Relaxed point defects in BeCdSi2N4 (I-4)

Each is one defect in a periodic cell, named by the atoms that it adds and removes. Nearby atoms may have rearranged, and its site needn't be the most stable one. Unless it was free, the lattice is the bulk crystal's, which may come from another functional.

P in place of one Si atom (Be12Cd12N48PSi23, charge -1), loosely relaxed in r2SCAN:
96
Lattice="-6.6309 -6.6309 -4.1353 6.6309 -6.6309 -4.1353 4.4206 -4.4206 8.2705" pbc="T T T"
Cd -0.004 -11.128 -6.186
N 3.208 -9.712 -5.064
N 1.497 -12.194 -4.972
N -1.236 -9.758 -5.033
P 0.182 -13.144 -4.291
Be 2.342 -10.987 -4.127
Si 0.012 -8.858 -4.136
Si 4.411 -8.811 -4.139
Be 6.602 -6.645 -4.102
N 3.418 -7.534 -3.405
N -0.745 -12.054 -3.273
N 0.868 -5.648 -3.253
N 3.606 -12.042 -3.199
N 0.912 -10.05 -3.195
N 5.3 -10.06 -3.226
N -5.299 -7.587 -3.167
N -0.874 -7.606 -3.241
N -3.507 -5.669 -3.241
N 5.269 -5.705 -3.198
Si 0.046 -11.054 -2.067
Cd -2.191 -8.853 -2.079
Cd 2.288 -8.813 -2.055
Si 4.292 -6.724 -2.093
Si -4.361 -6.604 -2.051
Si 0.006 -6.631 -2.086
Cd -2.194 -4.419 -2.067
Cd 2.176 -4.418 -2.063
Cd 2.259 -13.247 -2.041
Si 4.439 -11.045 -2.049
Cd 6.561 -8.717 -1.929
N 4.781 -7.949 -1.11
N 3.464 -14.612 -0.889
N 0.943 -11.985 -0.892
N 5.409 -11.923 -0.884
N 3.357 -10.299 -0.906
N -0.966 -10.194 -0.929
N -3.417 -7.524 -0.906
N 0.971 -7.512 -0.925
N -0.963 -5.759 -0.921
N 3.427 -5.721 -0.903
N 0.964 -3.071 -0.894
Be 4.216 -8.936 -0.06
Be 4.411 -4.43 -0.06
Be 4.424 -13.28 0.026
Si 2.167 -11.118 0.027
Si 6.649 -11.039 0.012
Be 0.013 -8.857 -0.001
Be -4.403 -8.83 -0.021
Si -2.179 -6.64 0.01
Si 2.185 -6.62 0.007
Be -0.023 -4.381 0.029
Si 2.195 -2.203 0.037
N 1.323 -14.254 0.926
N 5.74 -14.261 0.927
N 3.078 -12.326 0.945
N 7.526 -12.307 0.902
N -3.072 -9.827 0.904
N 1.303 -9.848 0.927
N 5.784 -9.821 0.927
N -1.31 -7.889 0.921
N 7.551 -7.784 0.889
N 1.303 -5.373 0.916
N 3.089 -3.45 0.916
N 2.991 -7.86 0.956
Cd 4.457 -6.636 1.926
Cd 4.411 -11.037 2.044
Si 6.637 -8.789 2.027
Si 2.201 -13.295 2.093
Si 6.631 -13.273 2.058
Cd -0.018 -11.08 2.096
Cd 8.833 -11.044 2.067
Si -2.203 -8.86 2.076
Si 2.168 -8.85 2.086
Cd -0.002 -6.625 2.085
Si 2.202 -4.415 2.068
N 1.234 -12.4 3.246
N 5.626 -12.402 3.18
N -1.244 -9.741 3.245
N 3.171 -9.721 3.22
N 7.611 -9.669 3.18
N 1.212 -7.972 3.245
N 5.644 -7.935 3.194
N 3.203 -5.322 3.185
N 1.246 -3.52 3.225
Be 2.224 -11.054 4.13
Be 6.603 -11.057 4.067
Si -0.007 -8.856 4.149
Si 8.837 -8.859 4.147
Si 4.415 -8.825 4.11
Be 2.217 -6.635 4.128
Be 6.61 -6.643 4.116
Si 4.425 -4.441 4.117
N 3.541 -7.595 5.041
N 5.299 -5.667 5.043
Si 4.418 -6.623 6.208
N 3.456 -5.733 7.36

P in place of one Si atom (Be12Cd12N48PSi23, atomic moments summing to 0.6 μB), loosely relaxed in r2SCAN:
96
Lattice="-6.6309 -6.6309 -4.1353 6.6309 -6.6309 -4.1353 4.4206 -4.4206 8.2705" pbc="T T T"
Cd 0.014 -11.093 -6.178
N 1.396 -12.271 -4.991
N -1.247 -9.74 -5.045
N 3.201 -9.702 -5.044
P 0.017 -13.271 -4.264
Be 2.283 -11.012 -4.128
Si -0.004 -8.852 -4.137
Si 4.425 -8.826 -4.129
Be 6.625 -6.632 -4.123
N -0.801 -12.114 -3.289
N 3.577 -12.033 -3.207
N 0.882 -10.08 -3.224
N 5.302 -10.063 -3.21
N -5.299 -7.588 -3.198
N -0.884 -7.605 -3.235
N 3.509 -7.589 -3.247
N -3.525 -5.664 -3.237
N 0.873 -5.659 -3.237
N 5.286 -5.674 -3.201
Cd 2.213 -13.276 -2.099
Si 0.027 -11.092 -2.098
Si 4.432 -11.052 -2.054
Cd -2.2 -8.851 -2.078
Cd 2.215 -8.846 -2.064
Si 4.378 -6.654 -2.054
Si -4.39 -6.612 -2.053
Si -0.004 -6.634 -2.077
Cd -2.214 -4.42 -2.064
Cd 2.186 -4.414 -2.074
Cd 6.61 -8.8 -2.032
N -0.978 -10.222 -0.957
N 3.444 -14.602 -0.92
N 0.972 -11.965 -0.92
N 5.399 -11.933 -0.897
N 3.424 -10.201 -0.906
N 5.216 -7.628 -0.859
N -3.434 -7.528 -0.908
N 0.963 -7.517 -0.919
N -0.97 -5.752 -0.916
N 3.425 -5.736 -0.905
N 0.963 -3.082 -0.902
Be -4.386 -8.863 -0.051
Be 4.369 -4.403 -0.056
Be 4.421 -13.271 0.007
Si 2.196 -11.078 0
Si 6.636 -11.052 0.006
Be 0.009 -8.855 -0.011
Be 4.339 -8.875 0.004
Si -2.194 -6.639 0.004
Si 2.186 -6.632 0.004
Be -0.005 -4.411 0.008
Si 2.201 -2.201 0.012
N 1.323 -14.242 0.911
N 5.743 -14.245 0.919
N 3.086 -12.305 0.915
N 7.516 -12.298 0.909
N -3.085 -9.823 0.892
N 1.315 -9.832 0.906
N 5.752 -9.824 0.916
N -1.318 -7.891 0.905
N 3.046 -7.871 0.925
N 7.448 -7.805 0.857
N 1.309 -5.388 0.911
N 3.086 -3.454 0.904
Si 6.606 -8.82 2.048
Cd 4.422 -6.63 2.022
Si 2.204 -13.273 2.07
Si 6.631 -13.267 2.067
Cd -0.013 -11.063 2.072
Cd 4.413 -11.056 2.066
Cd 8.84 -11.049 2.063
Si -2.209 -8.856 2.062
Si 2.185 -8.851 2.072
Cd -0.01 -6.635 2.073
Si 2.201 -4.424 2.062
N 1.233 -12.388 3.227
N 5.651 -12.391 3.219
N -1.247 -9.732 3.231
N 3.172 -9.725 3.22
N 7.606 -9.693 3.192
N 1.223 -7.968 3.229
N 5.641 -7.952 3.214
N 3.179 -5.317 3.204
N 1.241 -3.534 3.223
Be 2.21 -11.054 4.128
Be 6.613 -11.057 4.12
Si -0.007 -8.849 4.14
Si 4.408 -8.838 4.127
Si 8.839 -8.846 4.137
Be 2.204 -6.641 4.132
Be 6.624 -6.641 4.126
Si 4.42 -4.442 4.116
N 3.534 -7.602 5.046
N 5.298 -5.668 5.041
Si 4.415 -6.628 6.204
N 3.453 -5.737 7.365

P in place of one Si atom (Be23Cd23N92PSi45, charge +1), loosely relaxed in r2SCAN:
184
Lattice="4.4206 -8.8412 -8.2705 -8.8412 -4.4206 -8.2705 6.6309 11.0515 -4.1353" pbc="T T T"
N -0.97 -5.755 -17.442
N 1.05 -3.014 -17.434
N 3.368 -1.411 -17.437
Be -0.076 0.05 -16.598
Si -2.217 -6.637 -16.536
Be -0.04 -4.484 -16.49
P 2.213 -2.214 -16.54
Be 4.466 0.067 -16.486
N 3.019 -3.376 -15.65
N -3.091 -9.813 -15.622
N -1.331 -7.87 -15.625
N 1.318 -5.378 -15.639
N -1.321 -3.459 -15.639
N 1.416 -1.059 -15.641
N 5.74 -0.958 -15.636
N 3.103 0.958 -15.637
Cd -4.416 -11.039 -14.467
Si -2.213 -8.839 -14.468
Cd -0.001 -6.632 -14.466
Si -2.216 -4.423 -14.471
Si 2.177 -4.405 -14.471
Cd -0.013 -2.205 -14.476
Cd 4.431 -2.215 -14.475
Si -2.217 0 -14.477
Si 2.247 -0.02 -14.47
Si 6.638 0.006 -14.469
Cd -0.001 2.204 -14.477
Cd 4.424 2.213 -14.464
N -5.675 -9.734 -13.304
N -1.24 -9.719 -13.308
N -3.189 -7.966 -13.312
N 1.24 -7.957 -13.317
N -1.243 -5.299 -13.315
N 3.181 -5.273 -13.343
N -3.183 -3.538 -13.318
N 1.224 -3.53 -13.312
N 5.66 -3.538 -13.322
N -1.24 -0.878 -13.322
N 3.201 -0.888 -13.308
N 7.607 -0.875 -13.312
N 1.24 0.852 -13.345
N 5.668 0.883 -13.31
N -1.242 3.533 -13.323
N 3.179 3.54 -13.317
Si -4.425 -8.843 -12.402
Si 0.005 -8.836 -12.402
Be -2.215 -6.629 -12.4
Be 2.206 -6.625 -12.41
Si -4.424 -4.419 -12.408
Si -0.01 -4.418 -12.398
Si 4.419 -4.412 -12.408
Be -2.219 -2.212 -12.402
Be 2.211 -2.209 -12.395
Be 6.636 -2.207 -12.4
Si 0.001 -0.007 -12.409
Si 4.432 0 -12.396
Si 8.847 0.004 -12.403
Be -2.209 2.205 -12.412
Be 2.216 2.205 -12.412
Be 6.637 2.218 -12.4
Si -0.002 4.411 -12.416
N 0.883 -10.077 -11.494
N -5.301 -7.607 -11.495
N -0.881 -7.601 -11.493
N -3.544 -5.658 -11.495
N 0.879 -5.655 -11.496
N -5.303 -3.18 -11.498
N -0.889 -3.179 -11.491
N 3.539 -3.178 -11.496
N -3.544 -1.238 -11.493
N 0.881 -1.24 -11.496
N 5.31 -1.239 -11.489
N -0.878 1.235 -11.501
N 3.541 1.237 -11.495
N 7.988 1.241 -11.466
N -3.543 3.182 -11.491
N 0.879 3.174 -11.503
N 5.3 3.181 -11.497
N 9.731 3.199 -11.5
N -0.89 5.644 -11.503
Cd 2.214 -8.836 -10.341
Si -4.423 -6.631 -10.339
Si 0 -6.627 -10.337
Si 4.419 -6.625 -10.343
Cd -6.632 -4.42 -10.342
Cd -2.217 -4.419 -10.332
Cd 2.208 -4.416 -10.339
Cd 6.629 -4.424 -10.339
Si -4.427 -2.211 -10.336
Si -0.003 -2.209 -10.335
Si 4.422 -2.21 -10.335
Cd -2.21 0 -10.339
Cd 2.211 -0.002 -10.336
Cd 6.638 0.001 -10.332
Si -4.421 2.205 -10.335
Si 0.003 2.204 -10.343
Si 4.421 2.211 -10.338
Si 8.859 2.247 -10.339
Cd -2.217 4.411 -10.339
Cd 2.209 4.418 -10.348
Cd 6.624 4.423 -10.346
Si -0.018 6.597 -10.342
N 0.974 -7.509 -9.179
N -5.396 -5.751 -9.182
N -0.973 -5.749 -9.18
N 3.451 -5.742 -9.184
N -3.459 -3.091 -9.175
N 0.97 -3.089 -9.179
N 5.391 -3.095 -9.179
N -5.399 -1.332 -9.175
N -0.975 -1.329 -9.179
N 3.45 -1.332 -9.179
N -3.444 1.333 -9.179
N 0.971 1.329 -9.182
N 5.396 1.332 -9.182
N -0.963 3.099 -9.178
N 3.447 3.091 -9.184
N 7.883 3.105 -9.172
N 0.958 5.741 -9.175
N 5.388 5.752 -9.183
N 3.441 7.512 -9.184
Si -2.212 -6.629 -8.272
Si 2.211 -6.619 -8.278
Be -4.427 -4.423 -8.269
Be -0.004 -4.416 -8.271
Be 4.417 -4.415 -8.272
Si -6.64 -2.211 -8.269
Si -2.215 -2.21 -8.269
Si 2.209 -2.21 -8.268
Be -4.421 -0.002 -8.266
Be -0.001 -0.001 -8.271
Be 4.418 -0.002 -8.269
Si -2.208 2.211 -8.268
Si 2.213 2.205 -8.273
Si 6.631 2.209 -8.273
Be 0.056 4.384 -8.319
Be 4.418 4.422 -8.276
Si 2.208 6.636 -8.273
Si 6.622 6.639 -8.276
N -3.095 -5.391 -7.361
N 1.33 -5.389 -7.359
N -1.334 -3.448 -7.36
N 3.091 -3.449 -7.356
N -3.094 -0.969 -7.359
N 1.328 -0.97 -7.361
N 5.748 -0.972 -7.359
N -1.332 0.977 -7.358
N 3.091 0.97 -7.361
N 5.752 3.445 -7.364
N 1.33 3.452 -7.367
N 3.085 5.399 -7.363
N 7.503 5.393 -7.368
N 5.745 7.873 -7.363
N -5.78 -3.449 -7.334
Si -2.215 -4.419 -6.205
Si 2.206 -4.416 -6.203
Cd -4.426 -2.207 -6.205
Cd -0.003 -2.208 -6.206
Cd 4.418 -2.21 -6.199
Si -2.212 0.001 -6.203
Si 2.208 0 -6.203
Cd 0.001 2.214 -6.203
Cd 4.418 2.21 -6.204
Si 2.213 4.422 -6.206
Cd 4.418 6.634 -6.203
Si 6.628 8.843 -6.207
N 1.235 -3.538 -5.046
N -1.241 -0.878 -5.047
N 3.179 -0.88 -5.045
N 1.238 0.883 -5.048
N 3.181 3.542 -5.049
N 5.657 5.302 -5.048
N 5.66 9.725 -5.046
Be -2.211 -2.206 -4.137
Be 2.206 -2.207 -4.137
Si -0.002 0.003 -4.138
Be 2.208 2.212 -4.139
Si 4.419 4.42 -4.135
N 0.877 -1.236 -3.226
N -0.883 1.248 -3.232
N 0.876 3.188 -3.232
N 3.538 5.66 -3.223
N 0.968 1.331 -0.914
Be 0 0.002 -0.012

P in place of one Si atom (Be12Cd12N48PSi23, charge +1), loosely relaxed in HSE06:
96
Lattice="-6.6309 -6.6309 -4.1353 6.6309 -6.6309 -4.1353 4.4206 -4.4206 8.2705" pbc="T T T"
Cd 0.005 -11.04 -6.202
N 1.158 -12.462 -5.033
N -1.247 -9.734 -5.037
N 3.187 -9.713 -5.032
P 0.008 -13.266 -4.135
Be 2.257 -10.988 -4.082
Si -0.001 -8.846 -4.13
Si 4.433 -8.832 -4.128
Be -2.209 -6.643 -4.133
N -0.793 -12.116 -3.238
N 3.536 -12.014 -3.231
N 0.893 -10.093 -3.23
N 5.303 -10.076 -3.216
N -5.31 -7.618 -3.231
N -0.878 -7.61 -3.221
N 3.568 -7.599 -3.195
N -3.57 -5.655 -3.193
N 0.882 -5.662 -3.227
N 5.307 -5.639 -3.233
Cd 2.221 -13.265 -2.072
Si 0.036 -11.077 -2.067
Si 4.426 -11.052 -2.063
Cd 6.63 -8.851 -2.067
Cd -2.207 -8.846 -2.071
Cd 2.216 -8.837 -2.063
Si -4.437 -6.665 -2.071
Si 0.001 -6.632 -2.068
Si 4.44 -6.594 -2.069
Cd -2.215 -4.419 -2.063
Cd 2.207 -4.422 -2.078
N 3.451 -14.588 -0.926
N 0.99 -11.944 -0.905
N 5.398 -11.932 -0.91
N -0.974 -10.205 -0.948
N 3.453 -10.172 -0.904
N -3.458 -7.521 -0.905
N 0.978 -7.51 -0.914
N 5.475 -7.433 -0.892
N -0.973 -5.751 -0.914
N 3.462 -5.741 -0.9
N 0.97 -3.098 -0.917
Be 4.349 -4.374 -0.056
Si 2.213 -15.458 -0.01
Be 4.428 -13.255 0.002
Si 2.216 -11.056 0.009
Si 6.635 -11.054 0.003
Be -4.366 -8.876 -0.048
Be 4.385 -8.901 0.05
Be 0.013 -8.837 -0.003
Si -2.208 -6.63 -0.005
Si 2.212 -6.634 0.001
Be 0.003 -4.427 -0.006
Si 2.205 -2.213 -0.011
N 1.331 -14.232 0.91
N 5.751 -14.233 0.922
N 3.1 -12.291 0.919
N 7.511 -12.287 0.916
N -3.082 -9.817 0.896
N 1.328 -9.815 0.908
N 5.742 -9.804 0.902
N -1.327 -7.871 0.899
N 3.097 -7.88 0.909
N 7.443 -7.8 0.888
N 1.331 -5.399 0.91
N 3.088 -3.45 0.904
Si 2.21 -13.261 2.067
Si 6.634 -13.258 2.075
Cd -0.002 -11.052 2.066
Cd 4.425 -11.054 2.082
Cd 8.847 -11.049 2.064
Si -2.204 -8.844 2.058
Si 2.203 -8.848 2.073
Si 6.6 -8.828 2.069
Cd 0 -6.637 2.067
Cd 4.411 -6.629 2.067
Si 2.211 -4.427 2.062
N 1.238 -12.381 3.225
N 5.66 -12.383 3.235
N -1.24 -9.722 3.222
N 3.175 -9.729 3.23
N 7.609 -9.695 3.196
N 1.233 -7.967 3.229
N 5.643 -7.957 3.227
N 3.183 -5.306 3.216
N 1.247 -3.537 3.228
Be -2.209 -11.048 4.122
Be 6.616 -11.043 4.139
Si -0.008 -8.843 4.141
Si 4.41 -8.843 4.14
Be 2.205 -6.639 4.139
Be 6.63 -6.631 4.144
Si 4.426 -4.434 4.125
N 3.533 -7.604 5.048
N 5.302 -5.663 5.044
Si 4.418 -6.633 6.201
N 3.452 -5.746 7.359

P in place of one Si atom (Be12Cd12N48PSi23, atomic moments summing to 0.6 μB), relaxed in HSE06:
96
Lattice="-6.6309 -6.6309 -4.1353 6.6309 -6.6309 -4.1353 4.4206 -4.4206 8.2705" pbc="T T T"
Cd 0.018 -11.087 -6.178
N 1.401 -12.263 -4.985
N -1.24 -9.738 -5.042
N 3.204 -9.705 -5.041
P 0.034 -13.255 -4.25
Be 2.283 -11.019 -4.132
Si -4.424 -8.83 -4.119
Si 0.002 -8.849 -4.133
Si 4.428 -8.825 -4.128
Be 6.629 -6.63 -4.12
N -0.789 -12.11 -3.281
N 3.51 -7.584 -3.251
N 3.582 -12.032 -3.202
N 0.886 -10.073 -3.215
N 5.306 -10.063 -3.211
N -5.293 -7.586 -3.19
N -0.878 -7.602 -3.231
N -3.52 -5.662 -3.231
N 0.879 -5.654 -3.234
N 5.291 -5.672 -3.195
Cd 2.226 -13.27 -2.086
Si 0.034 -11.083 -2.087
Si 4.438 -11.048 -2.051
Cd -2.195 -8.848 -2.075
Cd 2.224 -8.842 -2.059
Si 4.382 -6.658 -2.052
Si 0.002 -6.63 -2.075
Cd -2.207 -4.417 -2.06
Cd 2.193 -4.41 -2.069
Cd 6.616 -8.802 -2.03
Si -4.385 -6.608 -2.049
N -0.973 -10.215 -0.951
N 3.45 -14.601 -0.915
N 0.978 -11.96 -0.914
N 5.406 -11.927 -0.894
N 3.43 -10.199 -0.902
N 5.205 -7.649 -0.873
N -3.43 -7.524 -0.905
N 0.971 -7.51 -0.917
N -0.966 -5.751 -0.913
N 3.434 -5.732 -0.903
N 0.971 -3.077 -0.899
Be 4.385 -4.404 -0.054
Be 4.426 -13.267 0.012
Si 2.202 -11.073 0.006
Si 6.643 -11.048 0.011
Be -4.389 -8.853 -0.046
Be 4.35 -8.869 -0.007
Be 0.014 -8.849 -0.004
Si -2.19 -6.635 0.008
Si 2.194 -6.626 0.006
Be -0.001 -4.407 0.013
N 1.329 -14.239 0.915
N 5.749 -14.243 0.922
N 3.09 -12.301 0.922
N 7.52 -12.295 0.914
N -3.079 -9.822 0.898
N 1.32 -9.827 0.912
N 5.763 -9.821 0.923
N -1.314 -7.885 0.91
N 3.049 -7.863 0.93
N 7.459 -7.795 0.862
N 1.316 -5.385 0.915
N 3.091 -3.449 0.91
Cd 4.427 -6.629 2.02
Si 2.208 -13.272 2.074
Si 6.636 -13.267 2.071
Cd -0.006 -11.059 2.076
Cd 4.419 -11.051 2.069
Cd 8.845 -11.047 2.067
Si -2.204 -8.853 2.066
Si 2.192 -8.845 2.075
Si 6.615 -8.816 2.052
Cd -0.003 -6.631 2.078
Si 2.208 -4.42 2.065
N 1.237 -12.386 3.231
N 5.653 -12.39 3.219
N -1.241 -9.729 3.234
N 3.18 -9.719 3.222
N 7.614 -9.688 3.195
N 1.227 -7.967 3.233
N 5.648 -7.948 3.215
N 3.187 -5.314 3.205
N 1.247 -3.532 3.227
Be 6.621 -11.057 4.126
Be 2.215 -11.047 4.135
Si -0.002 -8.847 4.144
Si 4.415 -8.834 4.13
Si 8.844 -8.843 4.142
Be 2.21 -6.636 4.135
Be 6.628 -6.635 4.13
Si 4.425 -4.438 4.118
N 5.301 -5.662 5.045
N 3.54 -7.599 5.05
Si 4.421 -6.626 6.208
N 3.456 -5.736 7.366

P in place of one Si atom (Be12Cd12N48PSi23, charge -1), loosely relaxed in HSE06:
96
Lattice="-6.6309 -6.6309 -4.1353 6.6309 -6.6309 -4.1353 4.4206 -4.4206 8.2705" pbc="T T T"
Cd -0.002 -11.115 -6.188
N 3.206 -9.715 -5.058
N 1.474 -12.206 -4.972
N -1.238 -9.754 -5.034
P 0.177 -13.152 -4.274
Be 2.332 -10.996 -4.132
Si 0.011 -8.856 -4.136
Si 4.41 -8.812 -4.132
Be 6.603 -6.644 -4.106
N 3.422 -7.528 -3.401
N -0.751 -12.063 -3.268
N 0.87 -5.648 -3.25
N 3.602 -12.044 -3.199
N 5.299 -10.066 -3.229
N 0.906 -10.047 -3.194
N -5.302 -7.588 -3.165
N -0.877 -7.606 -3.241
N -3.511 -5.667 -3.239
N 5.278 -5.699 -3.196
Si 0.048 -11.062 -2.07
Cd -2.192 -8.853 -2.08
Cd 2.288 -8.811 -2.058
Si 4.302 -6.717 -2.095
Si -4.366 -6.605 -2.051
Si 0.006 -6.633 -2.087
Cd -2.195 -4.421 -2.066
Cd 2.179 -4.415 -2.065
Cd 2.258 -13.247 -2.036
Si 4.436 -11.045 -2.05
Cd 6.566 -8.731 -1.938
N 4.791 -7.948 -1.122
N 3.466 -14.612 -0.89
N 0.944 -11.984 -0.889
N 5.411 -11.921 -0.887
N 3.357 -10.296 -0.906
N -0.965 -10.199 -0.933
N -3.419 -7.524 -0.909
N 0.973 -7.512 -0.928
N -0.966 -5.763 -0.924
N 3.43 -5.721 -0.905
N 0.965 -3.071 -0.897
Be 4.218 -8.929 -0.07
Be 4.407 -4.425 -0.061
Be 4.425 -13.279 0.026
Si 2.166 -11.115 0.028
Si 6.651 -11.043 0.013
Be 0.012 -8.857 -0.004
Be -4.403 -8.829 -0.018
Si -2.182 -6.64 0.008
Si 2.187 -6.62 0.003
Be -0.022 -4.383 0.027
Si 2.193 -2.201 0.034
N 1.326 -14.253 0.925
N 5.744 -14.258 0.927
N 3.078 -12.322 0.944
N 7.529 -12.306 0.907
N -3.073 -9.826 0.904
N 1.305 -9.844 0.926
N 5.79 -9.828 0.93
N -1.311 -7.887 0.918
N 7.548 -7.785 0.896
N 1.304 -5.376 0.915
N 3.085 -3.446 0.917
N 2.995 -7.856 0.954
Cd 4.454 -6.636 1.935
Cd 4.413 -11.034 2.043
Si 6.637 -8.793 2.031
Si 2.201 -13.291 2.092
Si 6.632 -13.273 2.062
Cd -0.016 -11.077 2.092
Cd 8.835 -11.044 2.069
Si -2.202 -8.859 2.074
Si 2.171 -8.85 2.083
Cd -0.001 -6.626 2.084
Si 2.204 -4.417 2.067
N 1.232 -12.397 3.244
N 5.624 -12.401 3.181
N -1.241 -9.739 3.241
N 3.173 -9.72 3.219
N 7.617 -9.668 3.182
N 1.213 -7.973 3.243
N 5.644 -7.937 3.196
N 3.203 -5.319 3.187
N 1.248 -3.523 3.225
Be 2.222 -11.051 4.131
Be 6.606 -11.059 4.069
Si -0.007 -8.854 4.147
Si 8.841 -8.857 4.149
Si 4.416 -8.827 4.112
Be 2.218 -6.636 4.131
Be 6.608 -6.641 4.118
Si 4.425 -4.439 4.118
N 3.542 -7.599 5.044
N 5.296 -5.666 5.046
Si 4.415 -6.624 6.209
N 3.454 -5.735 7.362
